Relaxed point defects in HfTi4N6 (Cmcm)

Each is one defect in a periodic cell, named by the atoms that it adds and removes. Nearby atoms may have rearranged, and its site needn't be the most stable one. Unless it was free, the lattice is the bulk crystal's, which may come from another functional.

One interstitial H atom (HHf6N36Ti24), relaxed in r2SCAN with the lattice free:
67
Lattice="0 0 -15.2236 0.0103 9.8282 -30.4473 4.4262 -14.7377 45.6709" pbc="T T T"
Hf 0.01 8.356 -34.258
Ti 1.476 3.897 -24.888
N 1.474 4.903 -22.848
N 1.473 2.239 -21.583
H 0.953 1.343 -19.034
N 0.053 1.845 -19.034
Hf 1.503 3.555 -19.034
N 1.473 2.239 -16.485
N 1.474 4.903 -15.219
Ti 1.482 1.32 -14.523
Ti 1.476 3.897 -13.18
N 1.475 0.389 -12.733
N 1.466 3.029 -11.422
N 1.475 0.389 -10.112
Ti 2.945 -1.018 -9.664
Ti 1.482 1.32 -8.321
N 2.954 -0.01 -7.626
Ti 1.481 -1.343 -6.933
N 2.953 -2.656 -6.328
N 1.481 -0.417 -5.125
N 1.482 -3.051 -3.81
Hf 2.97 -1.49 -3.81
N 1.481 -0.417 -2.496
Ti 1.468 -3.899 -2.017
N 2.953 -2.656 -1.292
Ti 1.481 -1.343 -0.688
N 2.954 -0.01 0.005
Ti 2.936 -3.592 0.704
N 1.47 -2.279 1.307
Ti 2.945 -1.018 2.043
N 2.94 -4.521 2.49
Hf 1.463 -3.447 3.802
N 2.954 -1.884 3.802
N 2.94 -4.521 5.113
Ti 4.427 -5.923 5.587
N 1.47 -2.279 6.296
Ti 2.936 -3.592 6.899
N 4.423 -4.929 7.585
Ti 2.933 -6.264 8.282
N 4.419 -7.569 8.892
Ti 1.468 -3.899 9.62
N 2.951 -5.321 10.084
N 2.912 -7.938 11.413
N 2.951 -5.321 12.743
Ti 2.946 -8.827 13.194
N 4.419 -7.569 13.935
Ti 2.933 -6.264 14.545
N 4.423 -4.929 15.242
Ti 4.424 -8.516 15.926
N 2.941 -7.19 16.53
Ti 4.427 -5.923 17.239
N 4.421 -9.431 17.71
Hf 2.945 -8.36 19.025
N 4.422 -6.791 19.025
N 4.421 -9.431 20.341
N 2.941 -7.19 21.521
Ti 4.424 -8.516 22.124
Ti 4.421 -11.159 23.513
Ti 2.946 -8.827 24.857
N 4.419 -10.233 25.313
N 4.419 -10.233 27.961
Ti 4.393 -13.811 28.584
Ti 4.421 -11.159 29.761
N 4.418 -12.101 31.743
Hf 4.418 -13.298 34.249
N 4.418 -12.101 36.754
Ti 4.393 -13.811 39.914
